Relaxed structures from a DFT study of B on C's site at the Frank partial of interstitial type in C (Fd-3m)

They can include metastable forms and reference structures, such as a clean host or a free molecule. Learned potentials proposed many of the starting structures, and made any amorphous part.

The defect in the dipole's cell (BC623, charge +1), relaxed in r2SCAN:
624
Lattice="13.1884 -13.3421 0.0001 13.2961 13.3421 0.0001 0 0 10.0687" pbc="T T T"
C 16.676 -8.151 0.005
C 16.701 -6.621 0.031
C 12.283 -6.459 0.007
C 9.33 -6.069 0
C 13.76 -5.958 0.023
C 9.313 -4.504 0.026
C 13.768 -4.418 0.05
C 10.79 -3.914 0.046
C 15.321 3.924 0.045
C 16.798 4.51 0.026
C 12.348 5.966 0.023
C 16.782 6.082 0
C 13.825 6.468 0.007
C 9.406 6.629 0.031
C 9.431 8.158 0.005
C 18.187 -6.252 0.053
C 18.207 -4.683 0.07
C 19.687 -4.324 0.072
C 15.264 -3.952 0.067
C 19.734 -2.736 0.092
C 15.283 -2.387 0.098
C 10.781 -2.344 0.079
C 7.78 -1.946 0.082
C 16.781 -1.927 0.128
C 12.288 -1.816 0.088
C 12.302 -0.249 0.114
C 13.806 0.257 0.115
C 13.822 1.825 0.088
C 9.319 1.925 0.128
B 18.341 1.963 0.078
C 10.821 2.391 0.098
C 15.33 2.353 0.079
C 6.371 2.742 0.093
C 10.842 3.956 0.067
C 6.422 4.326 0.073
C 12.338 4.425 0.05
C 7.899 4.691 0.07
C 7.922 6.257 0.053
C 16.778 -0.311 0.197
C 9.328 0.307 0.192
C 7.852 -0.16 0.295
C 18.248 0.128 0.309
C 5.332 -0.901 1.006
C 20.769 0.918 1.007
C 23.569 -1.25 1.143
C 3.877 -0.722 1.071
C 22.234 -0.704 1.095
C 3.868 0.715 1.094
C 22.224 0.734 1.074
C 2.533 1.26 1.143
C 14.489 12.074 1.149
C 12.995 -12.575 1.157
C 15.849 -10.581 1.205
C 11.586 -10.526 1.189
C 13.008 -10.006 1.204
C 8.636 -8.694 1.217
C 13.013 -8.49 1.232
C 10.091 -8.065 1.23
C 14.476 -8.01 1.248
C 7.135 -6.304 1.24
C 7.117 -4.747 1.243
C 4.122 -3.135 1.188
C 21.948 -3.108 1.226
C 23.446 -2.751 1.205
C 5.55 -2.39 1.181
C 24.91 1.279 1.151
C 20.565 2.411 1.178
C 4.158 3.116 1.225
C 21.991 3.149 1.194
C 18.994 4.759 1.242
C 18.976 6.318 1.239
C 11.632 8.018 1.248
C 16.018 8.078 1.229
C 13.094 8.5 1.232
C 17.473 8.707 1.217
C 13.098 10.016 1.203
C 14.521 10.537 1.188
C 13.107 12.585 1.156
C 17.394 -8.723 1.262
C 18.911 -6.847 1.313
C 10.072 -6.535 1.255
C 14.491 -6.487 1.276
C 15.977 -6.056 1.294
C 11.542 -5.962 1.271
C 20.409 -4.931 1.31
C 15.997 -4.505 1.32
C 11.536 -4.415 1.298
C 17.488 -4.092 1.339
C 8.566 -4.036 1.288
C 13.028 -3.894 1.314
C 8.535 -2.417 1.331
C 13.035 -2.339 1.342
C 10.034 -1.831 1.348
C 13.072 2.346 1.342
C 13.08 3.902 1.314
C 17.542 4.049 1.292
C 8.62 4.096 1.338
C 14.572 4.424 1.298
C 10.109 4.512 1.32
C 5.699 4.936 1.31
C 14.567 5.972 1.27
C 10.131 6.062 1.294
C 11.616 6.496 1.276
C 16.037 6.545 1.254
C 7.198 6.852 1.313
C 8.714 8.731 1.261
C 17.52 -2.496 1.376
C 19.021 -2.101 1.424
C 14.542 -1.843 1.358
C 14.549 -0.268 1.383
C 10.061 -0.232 1.413
C 16.044 0.236 1.414
C 11.557 0.276 1.382
C 11.564 1.849 1.358
C 16.073 1.845 1.358
C 7.086 2.098 1.422
C 17.551 2.425 1.367
C 8.584 2.501 1.376
C 18.975 -0.438 1.664
C 7.122 0.435 1.665
C 5.733 -0.067 2.156
C 20.368 0.078 2.156
C 21.465 -1.037 2.343
C 4.637 1.048 2.342
C 13.671 -12.063 2.419
C 3.357 -2.73 2.433
C 3.25 -1.241 2.361
C 1.86 -0.753 2.395
C 24.249 -0.747 2.404
C 1.854 0.758 2.404
C 24.243 0.764 2.397
C 22.853 1.253 2.363
C 22.753 2.742 2.435
C 12.432 12.073 2.418
C 13.711 -10.524 2.456
C 10.867 -10.031 2.455
C 15.156 -10.045 2.47
C 10.837 -8.527 2.483
C 15.192 -8.544 2.501
C 16.676 -8.151 2.523
C 12.286 -7.985 2.497
C 7.869 -6.738 2.498
C 16.701 -6.622 2.548
C 12.283 -6.459 2.524
C 9.329 -6.07 2.518
C 13.76 -5.958 2.54
C 9.312 -4.504 2.543
C 6.38 -4.319 2.49
C 6.323 -2.76 2.477
C 21.243 -2.513 2.478
C 4.863 2.521 2.478
C 19.782 2.776 2.476
C 19.729 4.335 2.489
C 16.796 4.519 2.545
C 21.187 5.066 2.484
C 12.348 5.966 2.54
C 16.78 6.086 2.518
C 13.825 6.469 2.524
C 9.406 6.629 2.548
C 18.24 6.751 2.498
C 13.822 7.995 2.496
C 9.431 8.158 2.523
C 18.218 8.291 2.483
C 15.271 8.538 2.482
C 10.915 8.553 2.501
C 15.242 10.043 2.452
C 10.95 10.053 2.47
C 12.394 10.534 2.456
C 18.186 -6.252 2.57
C 18.208 -4.685 2.587
C 13.769 -4.417 2.567
C 19.686 -4.323 2.59
C 15.265 -3.95 2.585
C 10.79 -3.915 2.563
C 19.735 -2.739 2.61
C 15.284 -2.384 2.615
C 10.781 -2.345 2.596
C 7.78 -1.946 2.599
C 16.785 -1.922 2.645
C 12.288 -1.816 2.605
C 12.301 -0.249 2.632
C 13.804 0.256 2.632
C 13.816 1.825 2.608
C 9.319 1.925 2.645
C 18.316 1.975 2.608
C 10.821 2.391 2.615
C 15.318 2.351 2.6
C 6.371 2.742 2.61
C 15.317 3.925 2.563
C 10.842 3.956 2.585
C 6.422 4.326 2.59
C 12.338 4.425 2.567
C 7.899 4.691 2.588
C 7.922 6.257 2.57
C 16.776 -0.301 2.711
C 9.327 0.307 2.709
C 7.852 -0.16 2.812
C 18.251 0.155 2.815
C 5.332 -0.901 3.524
C 20.769 0.913 3.523
C 3.877 -0.722 3.589
C 22.235 -0.704 3.612
C 3.867 0.715 3.611
C 22.225 0.734 3.59
C 12.995 -12.575 3.674
C 15.849 -10.581 3.722
C 11.586 -10.526 3.706
C 13.009 -10.006 3.721
C 8.634 -8.696 3.734
C 13.014 -8.491 3.75
C 10.091 -8.066 3.747
C 4.122 -3.135 3.705
C 21.948 -3.108 3.743
C 23.446 -2.751 3.722
C 5.55 -2.39 3.699
C 23.57 -1.25 3.66
C 2.533 1.26 3.66
C 24.91 1.279 3.668
C 20.554 2.403 3.697
C 4.157 3.116 3.742
C 21.986 3.148 3.706
C 16.017 8.079 3.747
C 13.093 8.501 3.749
C 17.473 8.708 3.734
C 13.098 10.016 3.72
C 14.521 10.537 3.705
C 14.489 12.074 3.667
C 13.107 12.585 3.673
C 17.394 -8.723 3.779
C 14.475 -8.01 3.765
C 18.911 -6.848 3.83
C 10.072 -6.535 3.772
C 14.491 -6.487 3.793
C 7.135 -6.304 3.757
C 15.977 -6.056 3.811
C 11.542 -5.962 3.788
C 20.409 -4.932 3.828
C 7.117 -4.747 3.76
C 15.998 -4.504 3.837
C 11.536 -4.415 3.815
C 8.566 -4.036 3.806
C 13.028 -3.894 3.831
C 8.534 -2.417 3.848
C 13.078 3.902 3.831
C 17.542 4.053 3.806
C 14.571 4.425 3.816
C 10.109 4.512 3.837
C 18.992 4.762 3.76
C 5.698 4.937 3.828
C 14.566 5.973 3.788
C 10.131 6.063 3.811
C 18.974 6.319 3.757
C 11.616 6.496 3.793
C 16.035 6.547 3.772
C 7.197 6.853 3.83
C 11.632 8.019 3.765
C 8.713 8.731 3.779
C 17.488 -4.09 3.856
C 17.521 -2.495 3.894
C 13.035 -2.338 3.859
C 19.02 -2.094 3.939
C 10.033 -1.831 3.865
C 14.542 -1.842 3.875
C 14.548 -0.268 3.9
C 10.06 -0.233 3.93
C 16.044 0.239 3.931
C 11.556 0.276 3.9
C 11.562 1.849 3.876
C 16.071 1.841 3.867
C 7.086 2.098 3.939
C 13.069 2.346 3.86
C 17.573 2.427 3.857
C 8.584 2.501 3.893
C 8.62 4.096 3.856
C 18.98 -0.428 4.184
C 7.122 0.435 4.182
C 5.733 -0.067 4.673
C 20.37 0.078 4.674
C 13.671 -12.063 4.936
C 3.25 -1.241 4.878
C 21.466 -1.037 4.86
C 1.86 -0.753 4.913
C 24.249 -0.747 4.921
C 1.854 0.758 4.921
C 24.243 0.764 4.914
C 4.637 1.048 4.859
C 22.852 1.253 4.88
C 12.432 12.073 4.935
C 13.712 -10.524 4.973
C 10.865 -10.032 4.97
C 15.156 -10.045 4.987
C 10.836 -8.527 4.999
C 15.192 -8.544 5.018
C 16.676 -8.151 5.04
C 12.286 -7.985 5.014
C 7.868 -6.739 5.015
C 12.283 -6.459 5.041
C 9.329 -6.07 5.035
C 6.38 -4.319 5.007
C 6.323 -2.76 4.994
C 3.357 -2.73 4.95
C 21.242 -2.512 4.995
C 4.863 2.521 4.995
C 22.749 2.741 4.951
C 19.783 2.774 4.994
C 19.728 4.334 5.006
C 21.187 5.066 5.001
C 16.779 6.086 5.034
C 13.824 6.469 5.041
C 18.24 6.753 5.015
C 13.821 7.995 5.014
C 9.431 8.158 5.04
C 18.218 8.291 5.001
C 15.271 8.538 4.999
C 10.915 8.553 5.018
C 15.242 10.043 4.97
C 10.95 10.054 4.987
C 12.394 10.534 4.973
C 16.702 -6.622 5.065
C 18.186 -6.251 5.087
C 13.76 -5.958 5.057
C 18.208 -4.685 5.105
C 9.312 -4.505 5.06
C 13.77 -4.417 5.084
C 19.685 -4.321 5.107
C 10.79 -3.915 5.08
C 15.265 -3.949 5.102
C 19.735 -2.737 5.128
C 15.285 -2.383 5.133
C 10.781 -2.345 5.113
C 7.78 -1.945 5.117
C 12.288 -1.816 5.122
C 12.3 -0.249 5.149
C 13.804 0.257 5.149
C 13.816 1.825 5.122
C 18.324 1.965 5.115
C 10.819 2.391 5.133
C 15.324 2.353 5.114
C 6.371 2.743 5.127
C 15.317 3.926 5.08
C 10.841 3.957 5.102
C 6.422 4.326 5.107
C 12.337 4.426 5.084
C 16.796 4.518 5.06
C 7.899 4.691 5.105
C 12.347 5.966 5.057
C 7.922 6.257 5.087
C 9.406 6.63 5.065
C 16.786 -1.919 5.162
C 16.777 -0.299 5.228
C 9.327 0.307 5.226
C 9.319 1.925 5.162
C 7.852 -0.161 5.33
C 18.251 0.164 5.332
C 5.332 -0.901 6.041
C 20.77 0.913 6.043
C 3.877 -0.722 6.106
C 22.235 -0.704 6.13
C 3.867 0.715 6.129
C 22.225 0.734 6.108
C 12.995 -12.575 6.191
C 15.849 -10.581 6.239
C 11.587 -10.526 6.222
C 13.009 -10.006 6.237
C 4.122 -3.135 6.223
C 23.446 -2.751 6.239
C 5.55 -2.39 6.216
C 23.57 -1.25 6.177
C 2.533 1.26 6.177
C 24.91 1.279 6.185
C 20.555 2.404 6.216
C 21.986 3.148 6.223
C 13.098 10.016 6.238
C 14.521 10.537 6.222
C 14.489 12.074 6.184
C 13.107 12.585 6.191
C 8.635 -8.695 6.251
C 17.394 -8.723 6.296
C 13.014 -8.491 6.266
C 10.091 -8.066 6.264
C 14.475 -8.01 6.282
C 18.911 -6.848 6.347
C 10.072 -6.535 6.289
C 14.491 -6.487 6.31
C 7.135 -6.304 6.274
C 15.977 -6.055 6.328
C 11.542 -5.962 6.305
C 20.409 -4.931 6.345
C 7.117 -4.747 6.278
C 11.536 -4.415 6.332
C 8.566 -4.035 6.323
C 13.028 -3.894 6.348
C 21.948 -3.108 6.26
C 4.157 3.116 6.259
C 13.078 3.902 6.348
C 17.542 4.053 6.32
C 14.57 4.425 6.332
C 18.992 4.762 6.277
C 5.698 4.937 6.345
C 14.566 5.973 6.304
C 10.131 6.063 6.328
C 18.975 6.32 6.274
C 11.616 6.496 6.31
C 16.035 6.548 6.288
C 7.197 6.853 6.347
C 11.632 8.019 6.282
C 16.017 8.079 6.263
C 13.093 8.501 6.266
C 8.713 8.731 6.296
C 17.473 8.708 6.251
C 15.998 -4.504 6.354
C 17.488 -4.09 6.372
C 17.521 -2.494 6.411
C 8.535 -2.417 6.365
C 13.035 -2.338 6.376
C 10.034 -1.831 6.382
C 14.543 -1.842 6.392
C 14.548 -0.267 6.417
C 10.06 -0.233 6.447
C 16.043 0.24 6.447
C 11.556 0.276 6.417
C 11.562 1.849 6.392
C 16.071 1.841 6.381
C 13.069 2.346 6.375
C 17.574 2.429 6.356
C 8.584 2.501 6.411
C 8.62 4.096 6.373
C 10.109 4.512 6.355
C 19.021 -2.094 6.455
C 7.086 2.098 6.456
C 18.98 -0.427 6.703
C 7.122 0.435 6.7
C 5.733 -0.067 7.19
C 20.369 0.08 7.194
C 3.25 -1.241 7.395
C 21.465 -1.037 7.378
C 1.86 -0.753 7.43
C 24.248 -0.747 7.438
C 1.854 0.758 7.438
C 24.243 0.764 7.431
C 4.637 1.048 7.376
C 22.853 1.254 7.397
C 13.671 -12.063 7.453
C 13.711 -10.524 7.491
C 10.867 -10.031 7.486
C 15.156 -10.044 7.504
C 10.837 -8.527 7.516
C 15.192 -8.544 7.536
C 12.286 -7.985 7.531
C 7.869 -6.738 7.532
C 6.38 -4.319 7.524
C 6.323 -2.76 7.511
C 3.357 -2.73 7.468
C 21.243 -2.513 7.512
C 4.863 2.521 7.512
C 22.754 2.743 7.466
C 19.784 2.777 7.511
C 19.729 4.336 7.523
C 21.187 5.067 7.517
C 16.779 6.086 7.549
C 18.24 6.752 7.532
C 13.822 7.995 7.531
C 18.218 8.291 7.518
C 15.271 8.538 7.516
C 10.915 8.553 7.535
C 15.242 10.043 7.487
C 10.95 10.054 7.504
C 12.394 10.534 7.49
C 12.432 12.073 7.453
C 16.676 -8.151 7.557
C 16.701 -6.622 7.582
C 12.283 -6.459 7.558
C 18.186 -6.252 7.604
C 9.329 -6.07 7.552
C 13.761 -5.958 7.574
C 18.208 -4.685 7.621
C 9.312 -4.504 7.577
C 13.769 -4.417 7.601
C 19.686 -4.323 7.623
C 10.79 -3.915 7.597
C 15.265 -3.95 7.619
C 19.734 -2.738 7.645
C 15.285 -2.383 7.65
C 10.781 -2.345 7.63
C 7.78 -1.945 7.634
C 12.288 -1.816 7.639
C 13.816 1.825 7.637
C 18.317 1.978 7.621
C 10.821 2.391 7.65
C 15.318 2.352 7.628
C 6.371 2.743 7.644
C 15.317 3.926 7.596
C 10.842 3.957 7.619
C 6.422 4.326 7.624
C 12.337 4.425 7.602
C 16.795 4.521 7.575
C 7.899 4.691 7.622
C 12.348 5.966 7.574
C 7.922 6.257 7.604
C 13.825 6.469 7.558
C 9.406 6.629 7.582
C 9.431 8.158 7.557
C 16.786 -1.921 7.679
C 16.777 -0.299 7.745
C 12.301 -0.249 7.666
C 9.327 0.307 7.744
C 13.804 0.257 7.666
C 9.319 1.925 7.679
C 7.852 -0.16 7.847
C 18.247 0.16 7.85
C 5.332 -0.901 8.558
C 3.877 -0.722 8.623
C 22.234 -0.704 8.647
C 3.868 0.715 8.646
C 22.224 0.735 8.625
C 20.77 0.918 8.562
C 12.995 -12.575 8.708
C 11.586 -10.526 8.74
C 4.122 -3.135 8.74
C 5.55 -2.39 8.733
C 23.569 -1.25 8.695
C 2.533 1.26 8.694
C 24.91 1.279 8.702
C 20.569 2.415 8.732
C 21.991 3.149 8.734
C 14.521 10.537 8.74
C 14.489 12.074 8.701
C 13.107 12.585 8.708
C 15.849 -10.581 8.756
C 13.008 -10.006 8.755
C 8.637 -8.694 8.767
C 17.394 -8.722 8.813
C 13.013 -8.49 8.784
C 10.092 -8.065 8.781
C 14.476 -8.01 8.799
C 10.072 -6.534 8.806
C 14.491 -6.487 8.827
C 7.135 -6.303 8.791
C 15.978 -6.056 8.845
C 11.542 -5.962 8.822
C 7.117 -4.747 8.795
C 11.536 -4.415 8.85
C 8.566 -4.035 8.84
C 21.948 -3.108 8.777
C 23.446 -2.751 8.756
C 17.554 2.435 8.849
C 4.158 3.116 8.776
C 17.54 4.05 8.831
C 14.572 4.424 8.85
C 18.993 4.76 8.794
C 14.567 5.972 8.822
C 10.131 6.062 8.846
C 18.975 6.319 8.79
C 11.616 6.496 8.827
C 16.037 6.545 8.806
C 11.632 8.019 8.8
C 16.018 8.078 8.781
C 13.094 8.5 8.784
C 8.714 8.731 8.813
C 17.473 8.707 8.768
C 13.098 10.016 8.755
C 18.911 -6.847 8.864
C 20.408 -4.931 8.862
C 15.997 -4.504 8.872
C 17.488 -4.092 8.889
C 13.028 -3.894 8.865
C 17.521 -2.494 8.927
C 8.535 -2.417 8.882
C 13.035 -2.338 8.893
C 10.034 -1.831 8.899
C 14.542 -1.843 8.91
C 14.55 -0.268 8.934
C 11.557 0.276 8.934
C 11.564 1.849 8.91
C 16.073 1.846 8.89
C 13.072 2.346 8.893
C 8.584 2.501 8.928
C 13.08 3.902 8.865
C 8.62 4.096 8.89
C 10.109 4.512 8.872
C 5.699 4.936 8.862
C 7.198 6.853 8.864
C 19.025 -2.103 8.966
C 10.061 -0.232 8.964
C 16.045 0.238 8.965
C 7.086 2.098 8.973
C 18.976 -0.426 9.226
C 7.122 0.435 9.217
C 5.733 -0.067 9.708
C 20.368 0.083 9.712
C 3.25 -1.241 9.912
C 21.464 -1.036 9.895
C 1.86 -0.753 9.947
C 24.242 0.764 9.949
C 4.637 1.048 9.894
C 22.852 1.254 9.914
C 13.671 -12.063 9.97
C 13.711 -10.524 10.008
C 10.865 -10.031 10.005
C 15.156 -10.044 10.021
C 10.836 -8.527 10.034
C 12.286 -7.985 10.048
C 7.872 -6.736 10.049
C 6.38 -4.32 10.041
C 6.323 -2.76 10.028
C 3.357 -2.73 9.985
C 21.244 -2.513 10.029
C 24.248 -0.747 9.956
C 1.854 0.758 9.955
C 4.863 2.521 10.029
C 22.751 2.742 9.985
C 19.809 2.798 10.021
C 19.744 4.34 10.038
C 21.189 5.072 10.035
C 18.241 6.75 10.05
C 13.822 7.995 10.048
C 18.219 8.29 10.035
C 15.271 8.537 10.033
C 15.242 10.043 10.004
C 10.95 10.053 10.021
C 12.394 10.534 10.007
C 12.431 12.073 9.97
C 15.192 -8.543 10.053
C 10.915 8.553 10.053
